Relaxed structures: I-42d CuBSe2(101) on I4mm BaSrTi2O6(100) [perovskite (110)]

3 cells of CuBSe2(101) on 2 of BaSrTi2O6(100), with [1-3-1] along [011]; the film is strained by +1.5% and +0.2% in the plane and −0.5% along its normal. The learned potential PET-MAD placed the film on the substrate, for up to three pairs of terminations. DFT then relaxed up to 6 Å on each side of the interface, with the rest of the substrate held and the rest of the film rigid, and the same atoms of each slab alone.

The interface (24 B, 14 Ba, 24 Cu, 84 O, 48 Se, 14 Sr and 28 Ti atoms), relaxed in r2SCAN+rVV10:
236
Lattice="5.5771 7.928 0 -5.5771 7.928 0 0 0 51.2" pbc="T T F"
O 1.207 2.054 6.688
O -1.24 5.779 6.687
O 1.207 9.982 6.688
O -1.24 13.707 6.687
Ba -0.003 7.88 7.61
Ba -0.003 15.808 7.61
O -2.807 7.865 7.732
O 2.77 7.865 7.732
Ti -3.065 9.891 7.848
Ti 2.512 9.891 7.848
O -2.773 11.822 7.847
O 2.804 11.822 7.847
Sr -0.029 3.917 7.859
Ti -2.537 5.895 7.856
Ti 3.04 5.895 7.856
Sr -0.03 11.845 7.859
O 1.213 5.858 9.042
O 1.213 13.786 9.042
O -1.236 1.905 9.062
O -1.236 9.833 9.062
O -1.515 5.955 9.343
O 4.062 5.955 9.343
O -4.08 9.794 9.337
O 1.497 9.794 9.337
Ti -0.062 1.982 10.572
O -0.011 3.871 10.569
Ti 0.052 5.98 10.569
O 0.016 7.843 10.58
Sr -2.781 7.917 10.605
Sr 2.796 7.917 10.605
Ti -0.062 9.91 10.572
O -0.011 11.799 10.569
Ba -2.803 11.859 10.613
Ba 2.774 11.859 10.613
Ti 0.052 13.908 10.569
O 0.016 15.771 10.58
O -1.391 5.872 11.982
O 1.391 5.872 11.982
O -4.179 9.836 11.975
O -1.398 9.836 11.975
O 1.398 9.836 11.975
O 4.179 9.836 11.975
O -1.391 13.8 11.982
O 1.391 13.8 11.982
Sr 0 3.954 13.373
Ti -2.788 5.948 13.373
Ti 2.788 5.948 13.373
O -2.788 7.844 13.373
O 2.788 7.844 13.373
Ba 0 7.895 13.373
Ti -2.788 9.912 13.373
Ti 2.788 9.912 13.373
O -2.788 11.808 13.373
O 2.788 11.808 13.373
Sr 0 11.882 13.373
Ba 0 15.823 13.373
O -1.391 5.872 14.764
O 1.391 5.872 14.764
O -4.179 9.836 14.771
O -1.398 9.836 14.771
O 1.398 9.836 14.771
O 4.179 9.836 14.771
O -1.391 13.8 14.764
O 1.391 13.8 14.764
Ti 0 1.984 16.162
O 0 3.88 16.162
Ti 0 5.948 16.162
O 0 7.844 16.162
Sr -2.788 7.918 16.162
Sr 2.788 7.918 16.162
Ti 0 9.912 16.162
O 0 11.808 16.162
Ba -2.788 11.859 16.162
Ba 2.788 11.859 16.162
Ti 0 13.876 16.162
O 0 15.772 16.162
O -1.391 5.872 17.559
O 1.391 5.872 17.559
O -4.179 9.836 17.552
O -1.398 9.836 17.552
O 1.398 9.836 17.552
O 4.179 9.836 17.552
O -1.391 13.8 17.559
O 1.391 13.8 17.559
Sr 0 3.954 18.95
Ti -2.788 5.948 18.95
Ti 2.788 5.948 18.95
O -2.788 7.844 18.95
O 2.788 7.844 18.95
Ba 0 7.895 18.95
Ti -2.788 9.912 18.95
Ti 2.788 9.912 18.95
O -2.788 11.808 18.95
O 2.788 11.808 18.95
Sr 0 11.882 18.95
Ba 0 15.823 18.95
O 1.356 5.856 20.276
O -1.365 9.846 20.331
O 4.206 9.851 20.307
O 1.353 13.79 20.292
O -1.428 5.903 20.409
O 4.145 5.893 20.413
O -4.139 9.815 20.405
O 1.441 9.816 20.424
Ti 0.064 1.98 21.741
O -0.003 3.872 21.736
Ti -0.034 5.968 21.741
Sr -2.775 7.941 21.749
Sr 2.787 7.894 21.663
Ba -2.765 11.815 21.716
O 0.02 11.805 21.738
Ba 2.792 11.859 21.693
Ti -0.035 13.896 21.744
O 0.026 7.845 21.763
Ti 0.023 9.918 21.758
O -0.024 15.782 21.753
O 1.573 5.912 22.903
O -4.047 5.981 22.954
O -1.456 9.8 23.034
O 4.075 9.806 23.014
O 1.24 1.949 23.276
O -1.168 5.863 23.307
O -1.173 13.773 23.314
O 1.207 9.885 23.352
Ti 2.621 5.828 24.358
Ti -2.953 5.912 24.387
Ti 2.886 9.82 24.378
O -2.616 11.805 24.449
O 2.764 11.909 24.416
Sr -0.101 3.799 24.498
O 2.768 7.816 24.479
O -2.698 7.913 24.453
Ti -2.498 9.868 24.552
Sr 0.053 11.882 24.638
Ba 0.019 7.835 24.74
Ba 5.545 7.941 24.66
O 1.278 5.489 25.504
O -4.175 6.067 25.684
O 4.044 9.972 25.744
O -1.221 9.919 25.81
Cu 2.872 10.441 27.136
Cu -3.797 7.188 27.233
Cu 1.965 4.964 27.283
Se -4.418 9.435 27.417
Se 1.069 11.738 27.648
Se 1.076 7.066 27.684
Cu -0.757 10.159 27.771
Cu -0.362 5.389 28.534
Cu 5.211 7.934 28.488
Se -2.505 11.632 28.855
Se -2.522 6.281 28.957
Se 3.155 9.017 29.066
B 1.553 2.335 29.262
B 1.504 12.748 29.341
B 1.477 7.8 29.465
Se -0.195 3.454 29.813
Se -0.313 8.893 29.849
Se -0.211 13.953 29.803
B -1.942 7.72 30.443
B -1.965 12.996 30.408
B 3.679 10.356 30.511
Se -3.532 9.006 30.831
Se 2.046 6.392 30.883
Se 2.071 11.602 30.937
Cu 0.211 5.036 31.539
Cu -5.357 7.635 31.514
Cu 0.171 10.351 31.618
Se -1.461 6.632 32.165
Se 4.155 9.257 32.203
Se -1.492 11.929 32.158
Cu -3.169 5.088 32.76
Cu 2.408 7.731 32.76
Cu -3.169 10.374 32.76
Se 0.573 3.751 33.535
Se 0.573 9.037 33.535
Se 0.573 14.322 33.535
B -1.02 2.431 33.905
B -1.02 7.716 33.905
B -1.02 13.002 33.905
Se 2.843 6.144 34.48
Se -2.734 8.787 34.48
Se 2.843 11.43 34.48
B 1.126 5.074 35.053
B -4.451 7.717 35.053
B 1.126 10.36 35.053
Se -0.466 1.107 35.423
Se -0.466 6.393 35.423
Se -0.466 11.678 35.423
Cu -2.299 5.089 36.199
Cu 3.278 7.732 36.199
Cu -2.299 10.374 36.199
Se 1.559 3.988 36.781
Se -4.018 6.631 36.781
Se 1.559 9.274 36.781
Cu -0.159 2.446 37.365
Cu -0.159 7.731 37.365
Cu -0.159 13.016 37.365
Se -1.995 3.751 38.139
Se 3.582 6.394 38.139
Se -1.995 9.037 38.139
B 1.989 5.074 38.509
B -3.588 7.716 38.509
B 1.989 10.359 38.509
Se 0.276 0.859 39.084
Se 0.276 6.144 39.084
Se 0.276 11.43 39.084
B -1.444 5.068 39.648
B 4.132 7.711 39.648
B -1.444 10.354 39.648
Se 2.559 3.749 40.029
Se -3.018 6.391 40.029
Se 2.559 9.034 40.029
Cu 0.732 2.452 40.827
Cu 0.732 7.737 40.827
Cu 0.732 13.023 40.827
Se -1.015 3.99 41.363
Se 4.562 6.633 41.363
Se -1.015 9.275 41.363
Cu 2.946 5.025 42.002
Cu -2.631 7.668 42.002
Cu 2.946 10.31 42.002
Se 1.079 6.311 42.702
Se -4.498 8.954 42.702
Se 1.079 11.596 42.702
B -0.655 5.055 43.108
B 4.922 7.697 43.108
B -0.655 10.34 43.108
B 1.462 2.715 43.625
B 1.462 8 43.625
B 1.462 13.285 43.625
Se -2.279 6.147 43.829
Se 3.298 8.79 43.829
Se -2.279 11.432 43.829
Se -0.008 3.715 44.513
Se -0.008 9 44.513
Se -0.008 14.285 44.513

The strained slab of I-42d CuBSe2(101) alone (24 B, 24 Cu and 48 Se atoms), relaxed in r2SCAN+rVV10:
96
Lattice="5.5771 7.928 0 -5.5771 7.928 0 0 0 30.24" pbc="T T F"
Se 0.975 1.726 6.562
Se 0.975 7.011 6.561
Se 0.975 12.296 6.562
Cu 2.111 5.135 6.816
Cu -3.466 7.778 6.816
Cu 2.111 10.42 6.816
Cu -0.332 5.317 7.607
Cu 5.245 7.96 7.607
Cu -0.332 10.602 7.607
Se -2.45 6.3 8.144
Se 3.126 8.943 8.144
Se -2.451 11.585 8.144
B 1.482 2.345 8.455
B 1.482 7.63 8.454
B 1.482 12.915 8.455
Se -0.216 3.481 9.045
Se -0.216 8.766 9.045
Se -0.216 14.052 9.044
B -1.933 7.71 9.632
B 3.645 10.352 9.632
B -1.933 12.995 9.632
Se 2.052 6.362 10.014
Se -3.525 9.004 10.014
Se 2.052 11.647 10.014
Cu 0.212 5.056 10.754
Cu -5.365 7.699 10.754
Cu 0.212 10.342 10.754
Se -1.474 6.621 11.352
Se 4.103 9.264 11.352
Se -1.474 11.906 11.352
Cu -3.184 5.075 11.93
Cu 2.393 7.718 11.93
Cu -3.184 10.36 11.93
Se 0.558 3.738 12.704
Se 0.558 9.023 12.704
Se 0.558 14.309 12.704
B -1.035 2.418 13.075
B -1.035 7.703 13.075
B -1.035 12.989 13.075
Se 2.828 6.131 13.649
Se -2.749 8.774 13.649
Se 2.828 11.416 13.649
B 1.111 5.061 14.223
B -4.466 7.704 14.223
B 1.111 10.347 14.223
Se -0.481 1.094 14.593
Se -0.482 6.379 14.593
Se -0.481 11.665 14.593
Cu -2.314 5.076 15.369
Cu 3.263 7.719 15.369
Cu -2.314 10.361 15.369
Se 1.544 3.975 15.951
Se -4.033 6.618 15.951
Se 1.543 9.261 15.951
Cu -0.175 2.432 16.535
Cu -0.175 7.718 16.535
Cu -0.175 13.003 16.535
Se -2.01 3.738 17.309
Se 3.567 6.381 17.309
Se -2.01 9.023 17.309
B 1.974 5.061 17.679
B -3.603 7.703 17.679
B 1.974 10.346 17.679
Se 0.261 0.846 18.254
Se 0.261 6.131 18.254
Se 0.261 11.416 18.254
B -1.46 5.055 18.818
B 4.117 7.698 18.818
B -1.46 10.34 18.818
Se 2.544 3.736 19.199
Se -3.033 6.378 19.199
Se 2.544 9.021 19.199
Cu 0.717 2.439 19.997
Cu 0.717 7.724 19.997
Cu 0.717 13.009 19.997
Se -1.03 3.977 20.533
Se 4.547 6.62 20.533
Se -1.03 9.262 20.533
Cu 2.931 5.012 21.171
Cu -2.647 7.654 21.171
Cu 2.931 10.297 21.171
Se 1.064 6.298 21.872
Se -4.513 8.94 21.872
Se 1.064 11.583 21.872
B -0.671 5.042 22.277
B 4.907 7.684 22.277
B -0.671 10.327 22.277
B 1.446 2.702 22.795
B 1.446 7.987 22.795
B 1.446 13.272 22.795
Se -2.294 6.134 22.999
Se 3.283 8.777 22.999
Se -2.294 11.419 22.999
Se -0.023 3.701 23.683
Se -0.023 8.987 23.683
Se -0.023 14.272 23.683

The strained slab of I-42d CuBSe2(101) alone (24 B, 24 Cu and 48 Se atoms), relaxed in r2SCAN+rVV10:
96
Lattice="5.5771 7.928 0 -5.5771 7.928 0 0 0 30.24" pbc="T T F"
Se -1.797 5.915 6.569
Se 3.779 8.557 6.569
Se -1.798 11.201 6.571
Se 0.489 3.036 7.242
Se 0.49 8.321 7.242
Se 0.491 13.607 7.241
B -3.243 4.908 7.493
B 2.334 7.55 7.492
B -3.244 10.193 7.493
B -1.123 1.951 7.971
B -1.123 7.236 7.971
B -1.122 12.522 7.971
Se 2.722 5.844 8.373
Se -2.855 8.487 8.373
Se 2.722 11.13 8.373
Cu 0.866 4.554 9.055
Cu -4.711 7.197 9.055
Cu 0.866 9.839 9.055
Se -0.762 6.172 9.708
Se 4.815 8.815 9.708
Se -0.762 11.458 9.708
Cu -2.513 4.624 10.227
Cu 3.064 7.266 10.227
Cu -2.513 9.909 10.227
Se 1.239 3.289 11.04
Se 1.239 8.575 11.04
Se 1.239 13.86 11.04
B -0.336 1.964 11.419
B -0.336 7.25 11.419
B -0.336 12.535 11.419
Se -2.051 3.047 11.987
Se 3.526 5.69 11.987
Se -2.051 8.333 11.987
B 1.808 4.62 12.561
B -3.769 7.263 12.561
B 1.808 9.905 12.561
Se 0.216 0.653 12.931
Se 0.216 5.938 12.931
Se 0.216 11.224 12.931
Cu -1.617 4.635 13.707
Cu 3.96 7.278 13.707
Cu -1.617 9.92 13.707
Se 2.241 3.534 14.289
Se -3.336 6.177 14.289
Se 2.241 8.819 14.289
Cu 0.523 1.991 14.873
Cu 0.523 7.277 14.873
Cu 0.523 12.562 14.873
Se -1.313 3.297 15.647
Se -1.313 8.582 15.647
Se -1.313 13.868 15.647
B 2.671 4.619 16.017
B -2.906 7.262 16.017
B 2.671 9.905 16.017
Se 0.958 5.69 16.592
Se -4.619 8.333 16.592
Se 0.958 10.975 16.592
B -0.76 4.62 17.166
B 4.818 7.263 17.166
B -0.759 9.905 17.166
Se -2.352 5.938 17.536
Se 3.225 8.581 17.536
Se -2.352 11.224 17.536
Cu 1.393 1.992 18.311
Cu 1.393 7.278 18.311
Cu 1.393 12.563 18.311
Se -0.317 3.537 18.887
Se -0.317 8.822 18.887
Se -0.317 14.107 18.887
Cu -2.011 7.272 19.469
Cu 3.566 9.915 19.469
Cu -2.011 12.557 19.469
Se 1.725 5.919 20.234
Se -3.852 8.562 20.234
Se 1.725 11.204 20.234
B 0.133 4.619 20.611
B 0.133 9.904 20.611
B 0.133 15.189 20.611
Se -1.589 5.688 21.176
Se 3.988 8.33 21.176
Se -1.589 10.973 21.176
B 2.299 7.199 21.794
B -3.278 9.842 21.794
B 2.299 12.485 21.794
Se 0.638 3.217 22.105
Se 0.638 8.502 22.105
Se 0.638 13.788 22.105
Cu -1.478 2.24 22.624
Cu -1.478 7.525 22.624
Cu -1.478 12.811 22.624
Cu 1.677 4.694 23.409
Cu -3.9 7.337 23.409
Cu 1.677 9.98 23.409
Se 2.813 6.569 23.685
Se -2.764 9.212 23.685
Se 2.813 11.855 23.685
